Relaxed structures from a DFT study of SiH2F adsorbed on Si-terminated IrSi(011) (axes b < a < c)

They can include metastable forms and reference structures, such as a clean host or a free molecule. Learned potentials proposed many of the starting structures, and made any amorphous part.

A slab (FH2Ir48Si49), relaxed in rev-vdW-DF2 with the first 48 atoms held:
100
Lattice="13.176 0 0 -5.5698 11.9409 0 0 0 22.5" pbc="T T F"
Si 6.923 2.416 6
Si -0.296 2.818 6
Si 2.237 5.401 6
Si 8.194 5.803 6
Si -2.449 8.386 6
Si 3.507 8.788 6
Si 6.04 11.371 6
Si -1.179 11.774 6
Ir 0.398 0.6 6.788
Ir 4.62 2.107 6.788
Ir 8.888 3.585 6.788
Ir -0.066 5.092 6.788
Ir 4.201 6.571 6.788
Ir 8.423 8.078 6.788
Ir -0.485 9.556 6.788
Ir 3.737 11.063 6.788
Ir 6.696 0.194 7.05
Ir 10.963 1.672 7.05
Ir 2.009 3.179 7.05
Ir 6.277 4.657 7.05
Ir -2.677 6.164 7.05
Ir 1.59 7.643 7.05
Ir 5.812 9.15 7.05
Ir -3.096 10.628 7.05
Si 2.703 0.961 7.837
Si 8.66 1.364 7.837
Si 11.193 3.947 7.837
Si 3.973 4.349 7.837
Si 6.506 6.932 7.837
Si -0.713 7.334 7.837
Si 1.82 9.917 7.837
Si 7.777 10.319 7.837
Si 12.434 0.724 8.916
Si 5.215 1.126 8.916
Si 7.747 3.709 8.916
Si 0.528 4.111 8.916
Si 3.061 6.694 8.916
Si 9.018 7.096 8.916
Si -1.625 9.68 8.916
Si 4.331 10.082 8.916
Ir 10.131 0.415 9.704
Ir 1.222 1.894 9.704
Ir 5.444 3.401 9.704
Ir 9.712 4.879 9.704
Ir 0.758 6.386 9.704
Ir 5.025 7.864 9.704
Ir -3.929 9.371 9.704
Ir 0.339 10.849 9.704
Ir 7.528 1.508 9.918
Ir -1.377 2.981 9.916
Ir 7.111 5.959 9.913
Ir -1.843 7.465 9.908
Ir 2.428 8.953 9.912
Ir 6.64 10.461 9.916
Ir -2.261 11.93 9.903
Ir 2.838 4.479 9.966
Si 3.533 2.261 10.723
Si 9.508 2.655 10.747
Si 4.834 5.64 10.743
Si 7.313 8.245 10.743
Si 0.123 8.629 10.738
Si 2.626 11.234 10.747
Si -4.557 11.614 10.725
Si -1.142 5.231 10.817
Si 0.099 2.203 11.86
Si 6.147 2.533 11.879
Si 8.601 5.146 11.87
Si 1.437 5.496 11.874
Si 3.916 8.133 11.88
Si -3.232 8.455 11.868
Si -0.764 11.131 11.877
Si 5.248 11.477 11.877
Ir 6.845 0.321 12.607
Ir 10.997 1.879 12.594
Ir 6.311 4.86 12.618
Ir -2.495 6.252 12.582
Ir 1.601 7.837 12.572
Ir 5.967 9.263 12.596
Ir -3.074 10.799 12.559
Ir 4.189 1.387 12.811
Ir 8.38 2.89 12.817
Ir 2.108 3.31 12.78
Ir 3.69 5.878 12.778
Ir 8.002 7.326 12.803
Ir -1.002 8.877 12.806
Ir 3.313 10.325 12.814
Ir 7.493 11.855 12.783
Ir -0.472 4.371 13.198
Si 9.107 0.664 13.433
Si 1.882 1.01 13.359
Si 4.455 3.655 13.437
Si 10.316 4.075 13.425
Si 5.656 7.05 13.414
Si 8.222 9.609 13.404
Si 0.98 10.038 13.402
Si -0.285 6.706 13.46
H -0.722 3.987 14.83
Si 1.089 3.59 14.862
H 0.841 2.409 15.748
F 1.675 4.71 15.867

A slab (FH2Ir48Si49), relaxed in rev-vdW-DF2 with the first 48 atoms held:
100
Lattice="13.176 0 0 -5.5698 11.9409 0 0 0 22.5" pbc="T T F"
Si 6.923 2.416 6
Si -0.296 2.818 6
Si 2.237 5.401 6
Si 8.194 5.803 6
Si -2.449 8.386 6
Si 3.507 8.788 6
Si 6.04 11.371 6
Si -1.179 11.774 6
Ir 0.398 0.6 6.788
Ir 4.62 2.107 6.788
Ir 8.888 3.585 6.788
Ir -0.066 5.092 6.788
Ir 4.201 6.571 6.788
Ir 8.423 8.078 6.788
Ir -0.485 9.556 6.788
Ir 3.737 11.063 6.788
Ir 6.696 0.194 7.05
Ir 10.963 1.672 7.05
Ir 2.009 3.179 7.05
Ir 6.277 4.657 7.05
Ir -2.677 6.164 7.05
Ir 1.59 7.643 7.05
Ir 5.812 9.15 7.05
Ir -3.096 10.628 7.05
Si 2.703 0.961 7.837
Si 8.66 1.364 7.837
Si 11.193 3.947 7.837
Si 3.973 4.349 7.837
Si 6.506 6.932 7.837
Si -0.713 7.334 7.837
Si 1.82 9.917 7.837
Si 7.777 10.319 7.837
Si 12.434 0.724 8.916
Si 5.215 1.126 8.916
Si 7.747 3.709 8.916
Si 0.528 4.111 8.916
Si 3.061 6.694 8.916
Si 9.018 7.096 8.916
Si -1.625 9.68 8.916
Si 4.331 10.082 8.916
Ir 10.131 0.415 9.704
Ir 1.222 1.894 9.704
Ir 5.444 3.401 9.704
Ir 9.712 4.879 9.704
Ir 0.758 6.386 9.704
Ir 5.025 7.864 9.704
Ir -3.929 9.371 9.704
Ir 0.339 10.849 9.704
Ir 7.521 1.5 9.905
Ir 2.838 4.489 9.912
Ir 7.113 5.961 9.911
Ir -1.853 7.474 9.91
Ir 2.426 8.948 9.912
Ir 6.641 10.463 9.91
Ir -2.26 11.935 9.915
Ir -1.382 2.978 9.976
Si 3.512 2.277 10.75
Si 9.491 2.653 10.731
Si -1.179 5.279 10.738
Si 4.819 5.635 10.742
Si 7.318 8.244 10.739
Si 0.133 8.623 10.749
Si 2.624 11.233 10.732
Si -4.555 11.61 10.742
Si 0.134 2.155 11.873
Si 6.15 2.501 11.878
Si 8.609 5.142 11.872
Si 1.46 5.491 11.887
Si 3.918 8.107 11.878
Si -3.23 8.484 11.88
Si -0.778 11.1 11.885
Si 5.243 11.479 11.882
Ir 6.833 0.281 12.579
Ir 2.17 3.286 12.608
Ir 6.316 4.833 12.583
Ir -2.527 6.281 12.597
Ir 1.615 7.827 12.598
Ir 5.968 9.257 12.573
Ir -3.077 10.812 12.593
Ir 4.203 1.357 12.81
Ir 11.045 1.816 12.754
Ir 8.402 2.865 12.802
Ir -0.499 4.34 12.783
Ir 3.705 5.871 12.81
Ir 8.002 7.327 12.805
Ir -0.994 8.857 12.809
Ir 3.312 10.299 12.77
Ir 7.517 11.839 12.816
Si 1.883 1.066 13.419
Si 4.432 3.636 13.416
Si 10.331 4.095 13.416
Si -0.264 6.614 13.409
Si 5.677 7.035 13.41
Si 8.222 9.601 13.416
Si 0.981 10.019 13.423
Si 9.022 0.621 13.51
Si 10.977 1.373 14.998
H 9.458 0.58 15.128
F 11.876 0.264 15.748
H 10.657 2.38 16.052

A slab (FH2Ir48Si49), relaxed in rev-vdW-DF2 with the first 48 atoms held:
100
Lattice="13.176 0 0 -5.5698 11.9409 0 0 0 22.5" pbc="T T F"
Si 6.923 2.416 6
Si -0.296 2.818 6
Si 2.237 5.401 6
Si 8.194 5.803 6
Si -2.449 8.386 6
Si 3.507 8.788 6
Si 6.04 11.371 6
Si -1.179 11.774 6
Ir 0.398 0.6 6.788
Ir 4.62 2.107 6.788
Ir 8.888 3.585 6.788
Ir -0.066 5.092 6.788
Ir 4.201 6.571 6.788
Ir 8.423 8.078 6.788
Ir -0.485 9.556 6.788
Ir 3.737 11.063 6.788
Ir 6.696 0.194 7.05
Ir 10.963 1.672 7.05
Ir 2.009 3.179 7.05
Ir 6.277 4.657 7.05
Ir -2.677 6.164 7.05
Ir 1.59 7.643 7.05
Ir 5.812 9.15 7.05
Ir -3.096 10.628 7.05
Si 2.703 0.961 7.837
Si 8.66 1.364 7.837
Si 11.193 3.947 7.837
Si 3.973 4.349 7.837
Si 6.506 6.932 7.837
Si -0.713 7.334 7.837
Si 1.82 9.917 7.837
Si 7.777 10.319 7.837
Si 12.434 0.724 8.916
Si 5.215 1.126 8.916
Si 7.747 3.709 8.916
Si 0.528 4.111 8.916
Si 3.061 6.694 8.916
Si 9.018 7.096 8.916
Si -1.625 9.68 8.916
Si 4.331 10.082 8.916
Ir 10.131 0.415 9.704
Ir 1.222 1.894 9.704
Ir 5.444 3.401 9.704
Ir 9.712 4.879 9.704
Ir 0.758 6.386 9.704
Ir 5.025 7.864 9.704
Ir -3.929 9.371 9.704
Ir 0.339 10.849 9.704
Ir -1.379 2.973 9.913
Ir 2.843 4.479 9.908
Ir 7.114 5.968 9.913
Ir -1.851 7.475 9.914
Ir 2.425 8.943 9.903
Ir 6.644 10.464 9.918
Ir -2.26 11.936 9.915
Ir 7.524 1.494 9.963
Si 9.52 2.655 10.744
Si -1.176 5.26 10.743
Si 4.809 5.644 10.739
Si 7.312 8.249 10.746
Si 0.129 8.629 10.725
Si 2.649 11.217 10.719
Si -4.552 11.612 10.748
Si 3.545 2.244 10.82
Si 0.111 2.16 11.869
Si 6.122 2.511 11.875
Si 8.601 5.148 11.88
Si 1.453 5.473 11.868
Si 3.919 8.148 11.877
Si -3.242 8.493 11.876
Si -0.783 11.165 11.865
Si 5.262 11.487 11.878
Ir 10.997 1.876 12.616
Ir 2.186 3.269 12.586
Ir 6.287 4.851 12.578
Ir -2.523 6.278 12.594
Ir 1.61 7.818 12.563
Ir 5.961 9.276 12.603
Ir -3.064 10.837 12.59
Ir 6.795 0.331 12.79
Ir 8.376 2.896 12.782
Ir -0.488 4.342 12.803
Ir 3.682 5.895 12.806
Ir 7.999 7.341 12.813
Ir -0.998 8.871 12.778
Ir 3.302 10.344 12.807
Ir 7.494 11.846 12.817
Ir 4.21 1.389 13.194
Si 9.143 0.67 13.433
Si 1.822 1.089 13.43
Si 10.343 4.066 13.414
Si -0.27 6.627 13.403
Si 5.666 7.054 13.401
Si 8.223 9.62 13.431
Si 0.99 9.973 13.366
Si 4.397 3.723 13.453
H 4.016 0.978 14.834
Si 5.84 0.755 14.869
H 6.326 1.824 15.786
F 0.115 11.403 15.849

A slab (FH2Ir48Si49), relaxed in rev-vdW-DF2 with the first 48 atoms held:
100
Lattice="13.176 0 0 -5.5698 11.9409 0 0 0 22.5" pbc="T T F"
Si 6.923 2.416 6
Si -0.296 2.818 6
Si 2.237 5.401 6
Si 8.194 5.803 6
Si -2.449 8.386 6
Si 3.507 8.788 6
Si 6.04 11.371 6
Si -1.179 11.774 6
Ir 0.398 0.6 6.788
Ir 4.62 2.107 6.788
Ir 8.888 3.585 6.788
Ir -0.066 5.092 6.788
Ir 4.201 6.571 6.788
Ir 8.423 8.078 6.788
Ir -0.485 9.556 6.788
Ir 3.737 11.063 6.788
Ir 6.696 0.194 7.05
Ir 10.963 1.672 7.05
Ir 2.009 3.179 7.05
Ir 6.277 4.657 7.05
Ir -2.677 6.164 7.05
Ir 1.59 7.643 7.05
Ir 5.812 9.15 7.05
Ir -3.096 10.628 7.05
Si 2.703 0.961 7.837
Si 8.66 1.364 7.837
Si 11.193 3.947 7.837
Si 3.973 4.349 7.837
Si 6.506 6.932 7.837
Si -0.713 7.334 7.837
Si 1.82 9.917 7.837
Si 7.777 10.319 7.837
Si 12.434 0.724 8.916
Si 5.215 1.126 8.916
Si 7.747 3.709 8.916
Si 0.528 4.111 8.916
Si 3.061 6.694 8.916
Si 9.018 7.096 8.916
Si -1.625 9.68 8.916
Si 4.331 10.082 8.916
Ir 10.131 0.415 9.704
Ir 1.222 1.894 9.704
Ir 5.444 3.401 9.704
Ir 9.712 4.879 9.704
Ir 0.758 6.386 9.704
Ir 5.025 7.864 9.704
Ir -3.929 9.371 9.704
Ir 0.339 10.849 9.704
Ir -1.367 2.978 9.902
Ir 2.826 4.476 9.893
Ir -1.851 7.472 9.912
Ir 2.428 8.949 9.912
Ir 6.633 10.455 9.913
Ir -2.264 11.918 9.902
Ir 7.55 1.536 9.965
Ir 7.099 5.951 9.956
Si 3.521 2.264 10.718
Si 9.537 2.664 10.694
Si -1.17 5.26 10.737
Si 4.796 5.633 10.708
Si 7.304 8.253 10.738
Si 0.133 8.62 10.731
Si 2.619 11.23 10.746
Si -4.558 11.604 10.739
Si 0.08 2.116 11.882
Si 6.073 2.5 11.897
Si 8.568 5.108 11.853
Si 1.45 5.461 11.871
Si 3.911 8.093 11.879
Si -3.25 8.446 11.881
Si -0.788 11.074 11.881
Si 5.236 11.421 11.882
Ir 10.927 1.831 12.534
Ir 2.151 3.24 12.511
Ir 6.82 0.262 12.592
Ir -2.544 6.223 12.58
Ir 1.604 7.793 12.561
Ir 5.949 9.223 12.613
Ir -3.1 10.786 12.578
Ir 4.173 1.328 12.759
Ir -0.495 4.312 12.789
Ir 6.304 4.756 12.794
Ir 3.697 5.814 12.762
Ir 7.982 7.295 12.773
Ir -1.011 8.822 12.784
Ir 3.296 10.275 12.8
Ir 7.472 11.826 12.791
Ir 8.332 2.822 12.872
Si 9.079 0.598 13.442
Si 1.85 1.047 13.41
Si 10.359 4.011 13.385
Si -0.281 6.593 13.403
Si 5.632 7.013 13.419
Si 8.206 9.574 13.412
Si 0.96 9.987 13.409
Si 4.315 3.586 13.659
Si 7.452 4.076 14.725
F 4.249 3.548 15.282
H 8.344 5.08 15.39
H 6.857 3.209 15.785

A slab (FH2Ir48Si49), relaxed in rev-vdW-DF2 with the first 48 atoms held:
100
Lattice="13.176 0 0 -5.5698 11.9409 0 0 0 22.5" pbc="T T F"
Si 6.923 2.416 6
Si -0.296 2.818 6
Si 2.237 5.401 6
Si 8.194 5.803 6
Si -2.449 8.386 6
Si 3.507 8.788 6
Si 6.04 11.371 6
Si -1.179 11.774 6
Ir 0.398 0.6 6.788
Ir 4.62 2.107 6.788
Ir 8.888 3.585 6.788
Ir -0.066 5.092 6.788
Ir 4.201 6.571 6.788
Ir 8.423 8.078 6.788
Ir -0.485 9.556 6.788
Ir 3.737 11.063 6.788
Ir 6.696 0.194 7.05
Ir 10.963 1.672 7.05
Ir 2.009 3.179 7.05
Ir 6.277 4.657 7.05
Ir -2.677 6.164 7.05
Ir 1.59 7.643 7.05
Ir 5.812 9.15 7.05
Ir -3.096 10.628 7.05
Si 2.703 0.961 7.837
Si 8.66 1.364 7.837
Si 11.193 3.947 7.837
Si 3.973 4.349 7.837
Si 6.506 6.932 7.837
Si -0.713 7.334 7.837
Si 1.82 9.917 7.837
Si 7.777 10.319 7.837
Si 12.434 0.724 8.916
Si 5.215 1.126 8.916
Si 7.747 3.709 8.916
Si 0.528 4.111 8.916
Si 3.061 6.694 8.916
Si 9.018 7.096 8.916
Si -1.625 9.68 8.916
Si 4.331 10.082 8.916
Ir 10.131 0.415 9.704
Ir 1.222 1.894 9.704
Ir 5.444 3.401 9.704
Ir 9.712 4.879 9.704
Ir 0.758 6.386 9.704
Ir 5.025 7.864 9.704
Ir -3.929 9.371 9.704
Ir 0.339 10.849 9.704
Ir 7.523 1.503 9.91
Ir -1.375 2.987 9.924
Ir 7.117 5.958 9.91
Ir -1.847 7.473 9.912
Ir 2.427 8.946 9.912
Ir 6.64 10.459 9.916
Ir -2.264 11.924 9.902
Ir 2.838 4.482 9.95
Si 3.539 2.255 10.713
Si 9.5 2.651 10.745
Si -1.177 5.261 10.748
Si 4.848 5.627 10.723
Si 7.313 8.243 10.743
Si 0.131 8.624 10.746
Si 2.628 11.228 10.737
Si -4.556 11.605 10.73
Si 0.088 2.139 11.87
Si 6.137 2.508 11.881
Si 8.593 5.119 11.885
Si 1.43 5.495 11.852
Si 3.912 8.118 11.882
Si -3.236 8.447 11.88
Si -0.777 11.093 11.878
Si 5.246 11.447 11.883
Ir 6.832 0.29 12.577
Ir 10.972 1.842 12.591
Ir 6.288 4.829 12.61
Ir -2.525 6.241 12.588
Ir 1.604 7.82 12.589
Ir 5.958 9.236 12.598
Ir -3.08 10.784 12.566
Ir 2.103 3.298 12.69
Ir 3.679 5.852 12.734
Ir 4.185 1.367 12.788
Ir 8.369 2.876 12.812
Ir -0.502 4.331 12.847
Ir 7.995 7.307 12.795
Ir -1 8.848 12.807
Ir 3.302 10.302 12.8
Ir 7.489 11.826 12.792
Si 9.089 0.639 13.418
Si 1.871 1.013 13.369
Si 10.342 4.033 13.429
Si -0.279 6.621 13.427
Si 5.645 7.014 13.413
Si 8.216 9.583 13.409
Si 0.973 10.014 13.415
Si 4.439 3.626 13.497
Si 2.004 3.92 14.917
F 3.79 3.724 15.31
H 1.84 5.333 15.36
H 1.457 3.018 15.973
